Relaxed crystal structures

Th2NbB6C3 (P6/mmm), relaxed in PBEsol:
{"group": "P6/mmm", "cell": {"a": 6.573, "c": 3.457}, "sites": [["Th", "2c", "1/3", "2/3", 0], ["Nb", "1a", 0, 0, 0], ["B", "6k", 0.2689, 0, 0.5], ["C", "3g", 0.5, 0, 0.5]]}
